Relaxed crystal structures

Sr2TiRuO6 (P4/mmm), relaxed in r2SCAN:
{"group": "P4/mmm", "cell": {"a": 3.914, "c": 7.86}, "sites": [["Sr", "2g", 0, 0, 0.2462], ["Ti", "1c", 0.5, 0.5, 0], ["Ru", "1d", 0.5, 0.5, 0.5], ["O", "2e", 0, 0.5, 0.5], ["O", "2f", 0, 0.5, 0], ["O", "2h", 0.5, 0.5, 0.2463]]}

TlSr2CuO5 (P4/mmm), relaxed in r2SCAN:
{"group": "P4/mmm", "cell": {"a": 3.687, "c": 8.985}, "sites": [["Tl", "1a", 0, 0, 0], ["Sr", "2h", 0.5, 0.5, 0.2872], ["Cu", "1b", 0, 0, 0.5], ["O", "1c", 0.5, 0.5, 0], ["O", "2e", 0, 0.5, 0.5], ["O", "2g", 0, 0, 0.231]]}

Sr2CuO2Se (P4/mmm), relaxed in r2SCAN:
{"group": "P4/mmm", "cell": {"a": 3.917, "c": 6.933}, "sites": [["Sr", "2g", 0, 0, 0.2421], ["Cu", "1c", 0.5, 0.5, 0], ["O", "2f", 0, 0.5, 0], ["Se", "1d", 0.5, 0.5, 0.5]]}

TlSr2YCu2O7 (P4/mmm), relaxed in r2SCAN:
{"group": "P4/mmm", "cell": {"a": 3.79, "c": 11.994}, "sites": [["Tl", "1a", 0, 0, 0], ["Sr", "2h", 0.5, 0.5, 0.2075], ["Y", "1d", 0.5, 0.5, 0.5], ["Cu", "2g", 0, 0, 0.364], ["O", "1c", 0.5, 0.5, 0], ["O", "2g", 0, 0, 0.1735], ["O", "4i", 0, 0.5, 0.3792]]}

SrCuO2 (P4/mmm), relaxed in r2SCAN:
{"group": "P4/mmm", "cell": {"a": 3.909, "c": 3.445}, "sites": [["Sr", "1a", 0, 0, 0], ["Cu", "1d", 0.5, 0.5, 0.5], ["O", "2e", 0, 0.5, 0.5]]}

TlSr2CaCu2O7 (P4/mmm), relaxed in r2SCAN:
{"group": "P4/mmm", "cell": {"a": 3.734, "c": 12.139}, "sites": [["Tl", "1a", 0, 0, 0], ["Sr", "2h", 0.5, 0.5, 0.2091], ["Ca", "1d", 0.5, 0.5, 0.5], ["Cu", "2g", 0, 0, 0.3603], ["O", "1c", 0.5, 0.5, 0], ["O", "2g", 0, 0, 0.1715], ["O", "4i", 0, 0.5, 0.3716]]}

BaSrCu2O4 (P4/mmm), relaxed in r2SCAN:
{"group": "P4/mmm", "cell": {"a": 3.939, "c": 7.266}, "sites": [["Ba", "1a", 0, 0, 0], ["Sr", "1b", 0, 0, 0.5], ["Cu", "2h", 0.5, 0.5, 0.2695], ["O", "4i", 0, 0.5, 0.2662]]}

SrAu3Ga4 (P4/mmm), relaxed in r2SCAN:
{"group": "P4/mmm", "cell": {"a": 4.391, "c": 8.569}, "sites": [["Sr", "1a", 0, 0, 0], ["Au", "1b", 0, 0, 0.5], ["Au", "2h", 0.5, 0.5, 0.1623], ["Ga", "4i", 0, 0.5, 0.3289]]}

SrCaPb6 (P4/mmm), relaxed in r2SCAN:
{"group": "P4/mmm", "cell": {"a": 4.958, "c": 9.94}, "sites": [["Sr", "1a", 0, 0, 0], ["Ca", "1b", 0, 0, 0.5], ["Pb", "1c", 0.5, 0.5, 0], ["Pb", "1d", 0.5, 0.5, 0.5], ["Pb", "4i", 0, 0.5, 0.2557]]}
